Relaxed surfaces of MgAg2Au (I4/mmm)

Miller indices refer to the conventional cell with roughly a = 4.1 Å, c = 8.6 Å. A slab's termination, or an adsorbate's site, needn't be the most stable one. Unless it was free, the lattice is the bulk crystal's, which may come from another functional.

A (112) slab (14 Ag, 7 Au and 7 Mg atoms), relaxed in r2SCAN:
28
Lattice="5.1208 0 0 0 5.7162 0 0 0 28.629" pbc="T T F"
Ag 4.148 1.415 7.209
Mg 1.565 2.858 7.195
Ag 4.148 4.301 7.209
Au 1.579 0 7.267
Mg 0.005 0 9.573
Ag 2.569 1.442 9.603
Au 0.002 2.858 9.588
Ag 2.569 4.274 9.603
Au 3.518 0 11.945
Ag 0.966 1.428 11.955
Mg 3.532 2.858 11.961
Ag 0.966 4.289 11.955
Mg 1.93 0 14.315
Ag 4.491 1.426 14.315
Au 1.93 2.858 14.315
Ag 4.491 4.29 14.315
Au 0.343 0 16.684
Ag 2.895 1.428 16.674
Mg 0.329 2.858 16.668
Ag 2.895 4.289 16.674
Ag 1.292 1.442 19.026
Au 3.859 2.858 19.041
Ag 1.292 4.274 19.026
Mg 3.855 0 19.056
Au 2.282 0 21.362
Ag 4.833 1.415 21.42
Mg 2.296 2.858 21.434
Ag 4.833 4.301 21.42

A (001) slab (8 Ag, 4 Au and 4 Mg atoms), relaxed in r2SCAN with the first 8 atoms held:
16
Lattice="4.0419 0 0 0 4.0419 0 0 0 29.2715" pbc="T T F"
Au 0 0 11.449
Mg 2.021 2.021 11.449
Ag 2.021 0 13.573
Ag 0 2.021 13.573
Mg 0 0 15.698
Au 2.021 2.021 15.698
Ag 2.021 0 17.822
Ag 0 2.021 17.822
Mg 0 0 7.097
Au 2.021 2.021 7.286
Ag 2.021 0 9.335
Ag 0 2.021 9.335
Mg 2.021 2.021 19.921
Au 0 0 19.964
Ag 2.021 0 22.018
Ag 0 2.021 22.018

A (111) slab (32 Ag, 16 Au and 16 Mg atoms), relaxed in r2SCAN:
64
Lattice="5.7162 0 0 0 17.9315 0 0 0 25.2359" pbc="T T F"
Ag 1.43 6.367 7.351
Ag 4.286 6.367 7.351
Mg 2.858 3.924 7.927
Au 0 3.974 7.979
Mg 0 12.916 7.993
Au 2.858 12.869 8.066
Ag 1.422 10.464 8.508
Ag 4.295 10.464 8.508
Ag 1.421 1.565 8.588
Ag 4.295 1.565 8.588
Au 2.858 8.079 9.14
Mg 0 8.051 9.222
Mg 2.858 17.041 9.16
Au 0 17.087 9.253
Ag 1.417 14.64 9.766
Ag 4.299 14.64 9.766
Ag 1.441 5.589 10.033
Ag 4.276 5.589 10.033
Mg 0 3.117 10.646
Au 0 12.064 10.615
Mg 2.858 12.064 10.603
Au 2.858 3.142 10.671
Ag 1.434 9.6 11.247
Ag 4.282 9.6 11.247
Ag 1.442 0.68 11.3
Ag 4.274 0.68 11.3
Mg 2.858 7.172 11.943
Mg 0 16.113 11.867
Au 2.858 16.11 11.877
Au 0 7.165 11.958
Ag 1.437 13.658 12.518
Ag 4.28 13.658 12.518
Ag 1.422 4.656 12.717
Ag 4.295 4.656 12.717
Mg 0 11.142 13.293
Au 2.858 11.149 13.278
Au 0 2.204 13.359
Mg 2.858 2.201 13.369
Ag 1.416 17.634 13.936
Ag 4.301 17.634 13.936
Ag 1.424 8.715 13.989
Ag 4.292 8.715 13.989
Mg 0 6.25 14.633
Au 2.858 6.251 14.621
Au 0 15.172 14.564
Mg 2.858 15.197 14.59
Ag 1.418 12.726 15.203
Ag 4.299 12.726 15.203
Ag 1.441 3.675 15.47
Ag 4.276 3.675 15.47
Au 2.858 1.228 15.983
Mg 2.858 10.263 16.013
Mg 0 1.273 16.076
Au 0 10.235 16.096
Ag 1.437 16.749 16.648
Ag 4.279 16.749 16.648
Ag 1.437 7.85 16.728
Ag 4.28 7.85 16.728
Au 0 5.445 17.17
Mg 2.858 5.398 17.243
Au 2.858 14.341 17.257
Mg 0 14.391 17.309
Ag 1.428 11.947 17.885
Ag 4.288 11.947 17.885

A (114) slab (28 Ag, 14 Au and 14 Mg atoms), relaxed in r2SCAN:
56
Lattice="5.7162 0 0 0 14.2448 0 0 0 26.3353" pbc="T T F"
Mg 2.858 2.481 7.316
Au 0 2.716 7.382
Ag 1.448 5.007 8.079
Ag 4.268 5.007 8.079
Ag 1.448 12.122 8.174
Ag 4.268 12.122 8.174
Mg 0 0.288 8.702
Mg 2.858 7.37 8.845
Au 2.858 0.23 8.889
Au 0 7.31 8.946
Ag 1.426 9.721 9.658
Ag 4.29 9.721 9.658
Ag 1.446 2.619 9.834
Ag 4.27 2.619 9.834
Mg 0 5.064 10.624
Au 2.858 5.053 10.633
Au 0 12.139 10.609
Mg 2.858 12.133 10.634
Ag 1.417 0.318 11.458
Ag 4.299 0.318 11.458
Ag 1.441 7.495 11.471
Ag 4.275 7.495 11.471
Au 0 2.755 12.337
Mg 2.858 2.757 12.339
Mg 0 9.903 12.28
Au 2.858 9.89 12.309
Ag 1.424 5.19 13.168
Ag 4.292 5.19 13.168
Ag 1.426 12.313 13.168
Ag 4.29 12.313 13.168
Au 2.858 0.491 14.026
Au 0 7.626 13.998
Mg 2.858 7.623 13.997
Mg 0 0.477 14.056
Ag 1.441 2.885 14.864
Ag 4.275 2.885 14.864
Ag 1.417 10.063 14.877
Ag 4.299 10.063 14.877
Mg 0 5.317 15.712
Au 2.858 5.327 15.703
Au 0 12.486 15.726
Mg 2.858 12.492 15.701
Ag 1.446 7.761 16.501
Ag 4.27 7.761 16.501
Ag 1.426 0.659 16.678
Ag 4.29 0.659 16.678
Au 0 3.07 17.389
Au 2.858 10.15 17.447
Mg 2.858 3.011 17.49
Mg 0 10.093 17.633
Ag 1.448 12.503 18.161
Ag 4.268 12.503 18.161
Ag 1.448 5.373 18.257
Ag 4.268 5.373 18.257
Au 0 7.664 18.953
Mg 2.858 7.9 19.019
